Relaxed structures from a DFT study of these cases:
- an O vacancy near the interface of amorphous Al2O3 on amorphous In3GaZn2O8
- an O vacancy with added 2 F near the interface of amorphous Al2O3 on amorphous In3GaZn2O8

They can include metastable forms and reference structures, such as a clean host or a free molecule. Learned potentials proposed many of the starting structures, and made any amorphous part.

A periodic cell (Al52F2Ga10In30O157Zn20), relaxed in r2SCAN:
271
Lattice="11 0 0 0 11 0 0 0 26.1985" pbc="T T T"
O 7.522 9.47 0.245
O 0.333 10.076 0.198
In 8.252 3.514 0.371
In 2.545 3.761 0.624
O 5.546 7.157 0.622
Zn 6.897 0.229 0.803
Zn 3.569 0.353 0.754
O 9.209 5.188 1.015
Ga 5.73 5.267 1.044
O 5.96 3.196 1.146
In 3.467 7.46 1.086
O 1.313 7.733 1.147
In 9.378 9.108 1.09
O 3.849 5.222 1.412
In 0.079 6.033 1.407
Zn 0.043 2.438 1.605
O 9.175 2.249 1.715
O 3.264 9.688 1.728
O 3.287 2.046 1.903
Zn 1.327 9.709 1.949
O 1.026 4.003 2.257
O 5.848 0.117 2.443
O 9.432 7.495 2.43
O 0.857 0.807 2.558
O 8.853 10.514 2.592
Zn 8.45 5.72 2.724
In 5.331 2.13 2.8
O 6.512 5.635 2.767
O 3.926 7.279 3.154
Zn 4.132 5.2 3.413
Ga 10.335 0.105 3.503
Ga 2.342 1.545 3.461
Zn 8.869 2.727 3.543
O 0.567 6.528 3.626
O 0.248 9.449 3.64
In 4.285 9.468 3.557
O 7.154 1.973 3.956
O 9.436 4.506 4.029
Ga 10.184 7.743 4.142
O 4.706 3.534 4.216
O 6.151 8.933 4.214
In 7.272 10.704 4.168
O 3.557 0.385 4.277
In 0.647 4.455 4.314
Zn 2.314 7.137 4.292
O 10.014 1.482 4.63
In 6.425 6.898 4.586
O 2.663 5.302 4.824
O 1.764 2.589 4.867
O 8.54 7.135 5.048
O 2.963 8.726 5.233
Zn 1.189 9.487 5.381
O 8.816 10.146 5.633
In 6.327 2.883 5.652
O 6.853 4.997 5.696
O 10.843 8.111 5.922
Zn 4.331 0.5 6.049
O 6.372 0.499 6.022
In 8.962 5 6.081
In 3.163 3.881 6.167
O 0.112 4.854 6.315
O 5.198 6.968 6.308
In 9.129 1.03 6.511
Zn 1.178 1.588 6.491
O 4.526 2.371 6.619
O 8.136 2.962 6.795
In 8.867 8.408 6.909
O 1.185 10.662 6.862
Zn 0.397 6.579 7.074
In 3.899 8.276 7.146
Zn 5.881 5.492 7.336
O 10.617 1.974 7.494
O 4.305 10.324 7.629
O 2.128 2.843 7.707
O 9.366 6.426 7.686
O 1.794 7.775 7.877
O 4.193 4.721 8.077
O 7.182 8.764 8.108
In 6.442 10.78 8.052
Ga 0.909 9.477 8.213
O 8.374 0.576 8.468
In 3.994 2.559 8.701
O 10.173 9.144 8.823
O 5.959 1.748 8.932
In 7.805 2.801 8.909
O 6.856 4.843 8.946
In 0.368 3.011 9.054
Zn 8.648 5.643 9.304
O 4.366 8.07 9.281
O 9.487 3.899 9.783
Zn 2.304 7.533 9.817
O 1.783 9.685 9.834
In 3.913 10.145 9.866
O 3.214 1.119 10.022
In 4.866 5.206 10.051
In 6.562 8.225 10.053
O 6.029 10.284 10.244
In 9.237 0.125 10.298
O 10.827 1.402 10.429
O 1.784 3.684 10.377
Ga 10.175 8.088 10.397
O 8.525 7.222 10.499
O 0.552 6.927 10.635
Zn 1.447 0.438 10.693
O 4.617 3.266 10.721
Zn 5.972 1.676 10.941
O 7.968 1.767 10.951
O 3.204 6.279 11.02
O 6.026 6.479 11.213
Ga 2.999 2.701 11.559
O 9.907 9.541 11.607
In 1.42 5.259 11.728
In 9.339 3.041 11.926
O 3.622 9.491 11.982
Zn 7.915 6.386 12.225
O 2.06 1.283 12.342
In 4.446 7.45 12.293
O 5.153 1.25 12.638
O 6.177 8.646 12.581
O 10.835 4.275 12.691
O 7.952 4.53 12.67
Zn 5.372 10.377 12.69
O 2.801 4.069 12.801
O 9.992 1.453 13.31
Ga 9.923 8.969 13.409
O 8.593 7.679 13.546
In 2.362 9.357 13.639
Ga 0.82 1.41 13.65
O 0.554 8.159 13.805
O 3.368 7.501 13.999
Ga 5.755 1.956 14.202
O 5.465 3.824 14.173
Al 7.212 4.161 14.212
O 7.55 2.389 14.443
Zn 3.625 4.435 14.408
Al 0.023 4.271 14.45
In 7.02 8.63 14.513
O 1.229 10.851 14.543
O 6.259 10.55 14.629
F 9.821 5.716 14.663
O 0.906 2.773 14.843
O 1.303 5.431 14.821
O 9.379 9.976 14.893
Al 0.708 7.062 15.22
In 9.134 1.184 15.259
O 7.251 5.604 15.315
F 9.533 3.6 15.361
O 3.121 9.438 15.666
O 3.984 5.793 15.866
Al 3.641 7.672 15.854
O 5.599 7.671 15.855
O 5.178 1.569 15.957
Al 8.799 6.388 16.066
O 10.282 7.433 16.205
Al 1.844 10.528 16.239
Al 6.108 0.089 16.291
O 2.956 3.544 16.289
Al 5.7 5.818 16.332
O 1.964 7.131 16.447
Al 9.745 9.095 16.433
Al 2.233 5.252 16.533
O 8.047 8.25 16.543
Al 1.234 2.591 16.624
O 7.817 0.344 16.788
O 2.166 1.121 16.848
O 10.434 1.899 16.938
Al 4.469 2.888 16.96
O 0.301 9.847 16.954
O 0.532 4.274 17.052
O 5.701 4.169 17.168
Al 9.757 3.565 17.331
O 8.845 5.169 17.39
O 5.5 9.837 17.354
Al 6.447 8.227 17.453
O 8.01 2.866 17.773
O 6.576 6.396 17.901
O 3.974 7.763 17.877
Al 7.252 4.454 18.029
O 2.61 10.245 18.228
Al 7.892 1.222 18.336
O 2.476 5.311 18.332
Al 4.109 9.42 18.354
O 4.193 2.061 18.472
Al 2.551 1.123 18.704
O 1.424 2.575 18.719
Al 0.844 9.638 18.657
Al 2.678 6.972 18.814
Al 1.068 4.39 19.012
O 6.435 0.604 19.149
O 10.146 3.507 19.162
O 1.312 8.023 19.16
O 6.791 8.546 19.2
O 10.109 9.112 19.198
O 9.274 0.879 19.379
Al 10.84 1.847 19.413
O 0.007 5.765 19.432
O 0.776 0.222 19.523
Al 7.177 6.805 19.643
O 7.464 4.765 19.799
Al 9.404 5.044 19.931
Al 10.636 7.453 19.861
Al 5.057 1.569 19.963
O 8.889 6.824 19.975
O 4.519 9.396 20.139
Al 9.444 10.346 20.244
Al 6.355 10 20.276
O 3.331 0.904 20.402
O 3.397 6.796 20.456
O 1.815 4.309 20.829
O 5.9 6.414 20.836
O 5.892 2.864 20.95
O 7.942 10.194 21.061
O 0.406 1.925 21.198
Al 4.776 7.779 21.247
Al 6.092 4.666 21.286
Al 0.917 0.221 21.418
O 5.55 0.394 21.386
O 2.046 9.852 21.534
Al 3.764 10.505 21.477
O 9.771 4.668 21.625
Al 2.899 5.516 21.553
O 0.085 7.468 21.593
O 10.389 10.405 21.708
Al 1.333 3.111 22.029
O 6.122 8.793 21.959
O 4.318 4.605 22.167
Al 6.459 1.714 22.285
Al 1.651 8.168 22.347
Al 0.06 5.782 22.494
O 3.581 8.26 22.551
O 8.127 2.273 22.678
O 1.841 6.313 22.728
Al 7.513 9.566 22.651
O 7.14 4.854 22.804
Al 8.761 4.052 22.943
O 2.725 2.429 22.969
O 0.603 4.053 23.288
O 3.941 10.921 23.289
O 0.966 0.438 23.412
Al 10.421 10.006 23.408
Al 4.094 3.431 23.486
O 8.942 8.908 23.467
O 7.001 0.079 23.58
O 5.543 2.409 23.672
O 9.831 5.916 23.788
O 0.707 8.808 23.845
Al 2.604 0.879 23.852
O 4.956 6.42 24.093
Al 8.46 1.441 24.242
Al 6.511 5.754 24.22
Al 4.091 7.891 24.183
Al 5.367 10.793 24.345
Al 9.212 7.392 24.42
O 9.79 0.312 24.558
O 9.296 3.376 24.578
O 7.51 7.11 24.829
O 5.334 9.085 24.804
Al 0.028 3.874 24.923
Al 0.487 0.621 25.345
O 3.965 3.402 25.276
O 2.772 8.04 25.332
O 2.309 0.645 25.535
Al 5.645 2.599 25.58
O 6.558 4.594 25.563
Al 0.977 8.415 25.612
O 7.419 1.781 25.651
O 5.148 0.764 25.821
O 0.405 2.348 25.84
O 10.215 7.784 25.814
Al 6.502 8.204 25.815
O 0.983 4.962 25.946

A periodic cell (Al52F2Ga10In30O157Zn20), relaxed in r2SCAN:
271
Lattice="11 0 0 0 11 0 0 0 26.1985" pbc="T T T"
O 0.376 10.14 0.198
In 8.311 3.515 0.306
O 7.523 9.459 0.259
In 2.538 3.767 0.607
O 5.569 7.122 0.61
Zn 6.879 0.21 0.838
Zn 3.554 0.384 0.766
O 9.249 5.2 1.001
Ga 5.738 5.236 1.058
In 3.49 7.46 1.094
In 9.383 9.146 1.129
O 5.954 3.187 1.154
O 1.341 7.777 1.174
O 3.855 5.218 1.422
In 0.106 6.071 1.431
Zn 0.037 2.49 1.58
O 9.169 2.275 1.715
O 3.278 9.712 1.729
O 3.29 2.069 1.917
Zn 1.337 9.748 1.958
O 1.032 4.028 2.271
O 5.841 0.124 2.475
O 9.422 7.513 2.453
O 0.851 0.849 2.558
O 8.845 10.553 2.605
Zn 8.46 5.721 2.699
In 5.328 2.144 2.817
O 6.527 5.63 2.774
O 3.941 7.291 3.161
Zn 4.115 5.202 3.416
Ga 10.338 0.147 3.503
Ga 2.336 1.573 3.469
Zn 8.857 2.751 3.537
O 0.568 6.553 3.639
O 0.241 9.483 3.644
In 4.293 9.491 3.56
O 7.151 1.987 3.973
O 9.433 4.527 4.033
O 4.702 3.548 4.236
Ga 10.178 7.76 4.159
O 6.155 8.941 4.223
In 7.271 10.716 4.193
O 3.544 0.402 4.288
In 0.642 4.47 4.322
Zn 2.322 7.155 4.293
O 10.003 1.511 4.639
In 6.425 6.903 4.585
O 2.659 5.32 4.835
O 1.761 2.606 4.883
O 8.536 7.152 5.074
O 2.967 8.742 5.236
Zn 1.192 9.506 5.379
In 6.326 2.894 5.669
O 6.85 5.007 5.708
O 8.811 10.162 5.653
O 10.844 8.133 5.933
O 6.362 0.512 6.037
Zn 4.321 0.512 6.059
In 8.958 5.023 6.085
In 3.165 3.894 6.172
O 0.105 4.869 6.324
O 5.203 6.982 6.316
In 9.128 1.048 6.52
Zn 1.184 1.598 6.505
O 4.522 2.381 6.634
O 8.14 2.978 6.809
In 8.863 8.423 6.923
O 1.206 10.671 6.87
Zn 0.396 6.594 7.079
In 3.899 8.288 7.151
Zn 5.881 5.507 7.346
O 10.626 1.955 7.524
O 4.303 10.335 7.642
O 2.124 2.864 7.718
O 9.369 6.444 7.701
O 1.794 7.787 7.886
O 4.194 4.734 8.088
O 7.182 8.78 8.127
In 6.437 10.794 8.065
Ga 0.911 9.49 8.22
O 8.368 0.59 8.477
In 3.99 2.572 8.714
O 10.174 9.165 8.839
O 5.956 1.76 8.945
In 7.804 2.813 8.921
O 6.857 4.855 8.956
In 0.368 3.024 9.065
Zn 8.65 5.654 9.312
O 4.363 8.08 9.29
O 9.489 3.91 9.792
Zn 2.307 7.539 9.824
O 1.779 9.699 9.846
In 3.907 10.155 9.874
O 3.209 1.132 10.035
In 4.869 5.215 10.061
In 6.56 8.235 10.067
In 9.244 0.131 10.296
O 6.021 10.293 10.265
O 1.786 3.691 10.391
Ga 10.178 8.098 10.406
O 10.822 1.422 10.457
O 8.528 7.232 10.511
O 0.554 6.936 10.646
Zn 1.442 0.451 10.707
O 4.616 3.276 10.736
Zn 5.974 1.69 10.954
O 7.97 1.772 10.961
O 3.205 6.286 11.031
O 6.028 6.486 11.224
Ga 2.998 2.709 11.573
O 9.912 9.55 11.618
In 1.42 5.267 11.739
In 9.349 3.039 11.934
O 3.625 9.494 11.993
Zn 7.921 6.388 12.233
In 4.447 7.454 12.304
O 2.062 1.288 12.36
O 5.157 1.254 12.649
O 6.181 8.648 12.592
O 10.841 4.274 12.706
O 7.956 4.531 12.678
Zn 5.385 10.382 12.681
O 2.798 4.075 12.818
O 9.998 1.46 13.335
Ga 9.929 8.973 13.418
O 8.6 7.681 13.558
Ga 0.826 1.413 13.671
In 2.37 9.364 13.65
O 0.562 8.163 13.816
O 3.372 7.503 14.012
Ga 5.762 1.954 14.213
O 5.468 3.823 14.184
Al 7.214 4.163 14.219
Zn 3.632 4.439 14.418
O 7.555 2.394 14.459
Al 0.023 4.268 14.465
In 7.025 8.633 14.522
O 6.269 10.555 14.638
O 1.232 10.851 14.56
F 9.812 5.704 14.67
O 1.3 5.43 14.845
O 0.907 2.773 14.869
O 9.386 9.98 14.904
Al 0.721 7.067 15.231
In 9.14 1.192 15.28
O 7.253 5.603 15.325
F 9.543 3.591 15.39
O 3.128 9.441 15.679
O 3.991 5.793 15.879
Al 3.651 7.675 15.866
O 5.608 7.672 15.867
O 5.183 1.57 15.969
Al 8.804 6.383 16.071
O 10.288 7.428 16.207
Al 6.116 0.091 16.299
O 2.96 3.544 16.307
Al 5.707 5.817 16.346
Al 1.847 10.525 16.255
Al 9.752 9.09 16.436
Al 2.238 5.253 16.547
O 1.974 7.135 16.462
O 8.056 8.251 16.553
Al 1.239 2.593 16.651
O 7.822 0.348 16.805
O 2.165 1.117 16.866
O 10.44 1.901 16.982
Al 4.474 2.887 16.973
O 0.303 9.84 16.972
O 0.536 4.276 17.086
O 5.707 4.169 17.187
Al 9.763 3.571 17.362
O 8.849 5.17 17.399
O 5.511 9.84 17.366
Al 6.456 8.228 17.464
O 8.016 2.865 17.8
O 6.586 6.395 17.916
O 3.988 7.767 17.885
Al 7.262 4.455 18.046
O 2.615 10.238 18.242
O 2.484 5.316 18.344
Al 7.898 1.218 18.356
Al 4.121 9.423 18.367
O 4.196 2.049 18.479
Al 2.551 1.113 18.719
O 1.432 2.575 18.735
Al 0.849 9.633 18.675
Al 2.691 6.977 18.818
Al 1.081 4.391 19.032
O 6.446 0.592 19.177
O 10.144 3.509 19.202
O 1.319 8.015 19.174
O 6.809 8.547 19.21
O 10.123 9.11 19.233
O 9.277 0.875 19.405
Al 10.845 1.845 19.418
O 0.786 0.223 19.536
O 0.017 5.755 19.488
Al 7.193 6.807 19.653
O 7.477 4.76 19.818
Al 10.65 7.451 19.893
Al 5.055 1.548 19.963
Al 9.413 5.043 19.99
O 8.9 6.823 20.007
O 4.534 9.394 20.152
Al 6.371 9.988 20.301
Al 9.454 10.345 20.273
O 3.346 0.885 20.413
O 3.423 6.796 20.453
O 1.844 4.302 20.825
O 5.915 6.41 20.84
O 5.896 2.857 20.935
O 7.955 10.183 21.093
O 0.415 1.932 21.209
Al 6.091 4.665 21.28
Al 4.791 7.773 21.251
Al 0.924 0.229 21.434
O 5.556 0.38 21.417
Al 2.926 5.512 21.542
O 2.047 9.853 21.55
Al 3.767 10.483 21.504
O 0.106 7.467 21.62
O 9.737 4.696 21.712
O 10.401 10.411 21.733
Al 1.365 3.108 22.032
O 6.144 8.769 21.96
O 4.338 4.593 22.157
Al 6.421 1.727 22.264
Al 1.674 8.172 22.367
Al 0.122 5.789 22.53
O 3.61 8.285 22.556
O 8.113 2.161 22.703
O 1.905 6.331 22.72
Al 7.543 9.499 22.664
O 7.139 4.796 22.798
Al 8.704 3.896 22.904
O 2.76 2.418 22.95
O 0.676 4.08 23.277
O 3.938 10.909 23.323
O 0.974 0.451 23.433
Al 10.46 10.001 23.432
Al 4.108 3.432 23.49
O 8.986 8.879 23.478
O 7.014 10.98 23.644
O 5.551 2.392 23.675
Al 2.613 0.898 23.87
O 0.745 8.814 23.868
O 10.126 5.991 23.97
O 4.999 6.408 24.063
Al 8.331 1.212 24.235
Al 6.546 5.723 24.221
Al 4.108 7.862 24.186
Al 5.356 10.75 24.38
Al 9.287 7.395 24.476
O 9.787 0.289 24.571
O 9.282 3.54 24.554
O 7.567 7.075 24.823
O 5.351 9.045 24.816
Al 10.988 4.091 24.887
O 3.983 3.411 25.274
O 2.798 8.036 25.343
Al 0.474 0.711 25.351
O 2.303 0.768 25.558
Al 5.656 2.6 25.594
O 6.567 4.565 25.564
Al 1.005 8.456 25.642
O 7.426 1.762 25.653
O 5.152 0.752 25.835
O 0.349 2.458 25.807
Al 6.537 8.168 25.815
O 10.231 7.862 25.881
O 1.04 5.039 25.97

A periodic cell (Al52F2Ga10In30O157Zn20), relaxed in HSE06:
271
Lattice="11 0 0 0 11 0 0 0 26.1985" pbc="T T T"
O 0.312 10.048 0.2
O 7.518 9.448 0.259
In 8.269 3.501 0.358
In 2.578 3.777 0.637
O 5.548 7.169 0.627
Zn 3.56 0.358 0.745
Zn 6.871 0.204 0.791
O 9.223 5.162 1.035
Ga 5.751 5.287 1.044
O 5.976 3.194 1.15
In 3.474 7.466 1.08
O 1.314 7.699 1.129
In 9.364 9.072 1.09
O 3.875 5.226 1.418
In 0.088 6.007 1.391
Zn 0.064 2.435 1.587
O 9.193 2.263 1.719
O 3.27 9.691 1.737
O 3.314 2.049 1.909
Zn 1.331 9.684 1.93
O 1.045 4.007 2.254
O 9.464 7.48 2.436
O 5.87 0.128 2.465
O 0.879 0.809 2.558
O 8.877 10.476 2.613
Zn 8.47 5.705 2.736
In 5.368 2.135 2.8
O 6.521 5.665 2.784
O 3.939 7.296 3.134
Zn 4.187 5.205 3.413
Ga 10.363 0.096 3.486
Ga 2.372 1.529 3.451
In 4.31 9.471 3.546
Zn 8.905 2.708 3.552
O 0.606 6.528 3.627
O 0.281 9.446 3.639
O 7.177 1.969 3.971
O 9.464 4.496 4.043
Ga 10.228 7.74 4.14
O 4.749 3.523 4.223
O 6.17 8.947 4.215
In 7.306 10.704 4.185
O 3.572 0.376 4.296
In 0.686 4.471 4.303
Zn 2.361 7.126 4.293
O 10.024 1.443 4.635
In 6.49 6.929 4.61
O 1.798 2.595 4.84
O 2.721 5.293 4.836
O 8.582 7.154 5.06
O 3.022 8.72 5.234
Zn 1.248 9.482 5.369
In 6.382 2.894 5.656
O 6.902 5.004 5.705
O 8.815 10.152 5.691
O 10.882 8.125 5.917
O 6.425 0.507 6.045
Zn 4.396 0.518 6.053
In 3.211 3.827 6.12
In 9.011 4.998 6.081
O 0.153 4.882 6.287
O 5.307 7.022 6.356
In 9.16 1.033 6.533
Zn 1.211 1.589 6.461
O 4.599 2.389 6.642
O 8.167 2.966 6.817
O 1.233 10.672 6.841
In 8.918 8.416 6.93
Zn 0.446 6.601 7.051
In 3.975 8.313 7.139
Zn 5.936 5.489 7.34
O 10.653 2.034 7.433
O 4.377 10.336 7.642
O 2.197 2.818 7.687
O 9.407 6.426 7.674
O 1.892 7.8 7.83
O 4.273 4.726 8.119
In 6.514 10.818 8.069
O 7.28 8.815 8.187
Ga 0.98 9.484 8.185
O 8.438 0.614 8.525
In 4.043 2.604 8.727
O 10.259 9.131 8.784
In 7.867 2.814 8.936
O 6.007 1.794 8.963
In 0.422 2.935 9.047
O 6.942 4.843 8.964
Zn 8.733 5.644 9.305
O 4.439 8.135 9.336
O 9.583 3.892 9.805
Zn 2.439 7.608 9.762
O 1.89 9.703 9.787
In 4.001 10.186 9.866
O 3.315 1.144 10.08
In 5.011 5.196 10.057
In 6.675 8.31 10.131
O 6.085 10.362 10.237
O 10.921 1.323 10.349
O 1.929 3.6 10.3
In 9.257 0.182 10.388
Ga 10.223 8.13 10.364
O 0.642 6.996 10.499
O 8.613 7.219 10.518
Zn 1.532 0.396 10.712
O 4.673 3.31 10.794
Zn 6.028 1.629 10.977
O 8.028 1.827 10.988
O 3.292 6.262 10.972
O 6.111 6.515 11.207
In 1.463 5.288 11.36
Ga 3.099 2.624 11.587
O 9.954 9.539 11.62
In 9.395 3.096 12.018
O 3.546 9.473 12.082
Zn 7.974 6.359 12.247
In 4.514 7.537 12.182
O 2.018 1.311 12.345
O 0.081 4.26 12.518
O 6.18 8.755 12.524
O 5.032 1.335 12.648
O 8.113 4.55 12.799
O 2.746 4.035 12.895
Zn 5.216 10.432 12.894
O 9.977 1.42 13.272
Ga 9.916 8.921 13.441
O 8.546 7.695 13.538
Ga 0.768 1.167 13.648
In 2.284 9.021 13.693
Al 1.201 3.985 13.835
O 0.473 7.951 13.839
O 3.538 7.212 13.946
Zn 3.877 5.063 14.144
Ga 5.64 2.169 14.16
O 5.583 4.037 14.192
O 7.467 2.294 14.281
Al 7.457 4.139 14.398
In 6.969 8.571 14.526
O 1.212 10.633 14.486
O 6.149 10.447 14.66
O 0.991 2.58 14.774
O 1.49 5.343 14.814
F 9.955 5.787 14.868
O 9.389 9.977 14.889
In 9.039 1.208 15.217
Al 0.5 6.784 15.276
O 7.303 5.669 15.412
F 8.989 3.688 15.485
O 3.076 9.297 15.627
O 5.135 1.617 15.89
O 5.575 7.654 15.897
O 4.009 5.757 16.003
Al 3.606 7.583 15.968
Al 8.82 6.374 16.207
Al 1.82 10.443 16.223
Al 6.031 0.11 16.266
O 2.889 3.481 16.377
Al 5.743 5.809 16.393
O 1.888 7.03 16.412
O 10.257 7.452 16.396
Al 9.723 9.109 16.447
Al 1.196 2.564 16.6
Al 2.255 5.171 16.559
O 8.013 8.318 16.554
O 7.733 0.388 16.755
O 2.091 1.053 16.814
O 10.357 1.938 16.766
Al 4.433 2.896 16.962
O 0.269 9.861 16.968
O 0.497 4.247 17.064
O 5.707 4.148 17.206
Al 9.71 3.565 17.289
O 5.446 9.851 17.363
Al 6.44 8.255 17.465
O 8.831 5.179 17.562
O 7.982 2.854 17.854
O 6.559 6.414 17.947
O 3.897 7.752 17.893
Al 7.227 4.422 18.108
O 2.584 10.214 18.205
Al 7.864 1.201 18.336
O 4.184 1.998 18.442
O 2.446 5.279 18.363
Al 4.082 9.401 18.383
Al 2.527 1.089 18.667
O 1.381 2.516 18.704
Al 0.809 9.621 18.658
Al 2.622 6.938 18.84
Al 1.012 4.354 18.978
O 6.426 0.585 19.176
O 10.146 3.477 19.155
O 1.281 8.014 19.172
O 6.757 8.554 19.216
O 10.084 9.097 19.207
O 9.276 0.85 19.345
O 10.995 5.751 19.449
O 0.757 0.188 19.545
Al 10.831 1.833 19.464
Al 7.152 6.812 19.67
O 7.417 4.761 19.858
Al 9.381 5.036 19.89
Al 10.608 7.439 19.862
Al 5.033 1.55 19.958
O 8.865 6.817 19.983
O 4.492 9.386 20.156
Al 9.435 10.336 20.245
Al 6.336 10 20.296
O 3.313 0.882 20.383
O 3.374 6.782 20.467
O 1.803 4.276 20.829
O 5.879 6.42 20.867
O 5.849 2.859 20.954
O 7.931 10.196 21.065
O 0.401 1.895 21.223
Al 6.078 4.666 21.302
Al 4.751 7.776 21.257
Al 0.907 0.189 21.421
O 5.528 0.395 21.399
Al 3.748 10.506 21.478
O 9.748 4.655 21.599
Al 2.875 5.492 21.55
O 0.063 7.461 21.593
O 2.041 9.836 21.557
O 10.373 10.392 21.713
Al 1.323 3.096 22.033
O 6.1 8.808 21.962
O 4.296 4.599 22.193
Al 6.441 1.727 22.278
Al 1.632 8.141 22.347
Al 0.029 5.765 22.459
O 3.56 8.23 22.563
Al 7.501 9.567 22.649
O 8.106 2.281 22.685
O 1.808 6.289 22.715
O 7.12 4.846 22.823
O 2.704 2.416 22.994
Al 8.762 4.08 22.951
O 0.572 4.035 23.278
O 3.925 10.912 23.291
O 0.949 0.408 23.426
Al 10.406 9.988 23.408
Al 4.082 3.412 23.495
O 8.925 8.898 23.464
O 7 0.074 23.584
O 5.527 2.389 23.681
O 9.784 5.899 23.747
O 0.686 8.783 23.847
Al 2.583 0.857 23.856
O 4.955 6.429 24.132
Al 8.438 1.425 24.229
Al 6.503 5.751 24.232
Al 4.086 7.895 24.191
Al 5.361 10.801 24.33
Al 9.204 7.38 24.402
O 9.769 0.296 24.55
O 9.291 3.377 24.583
O 7.507 7.108 24.826
O 5.33 9.095 24.801
Al 0.034 3.826 24.915
Al 0.468 0.589 25.334
O 3.972 3.393 25.288
O 2.77 8.043 25.34
O 2.291 0.616 25.536
O 7.415 1.779 25.649
Al 5.649 2.591 25.587
O 6.57 4.607 25.586
Al 0.964 8.396 25.606
O 5.15 0.754 25.823
O 0.384 2.307 25.829
O 10.204 7.76 25.804
Al 6.495 8.2 25.799
O 0.987 4.909 25.946
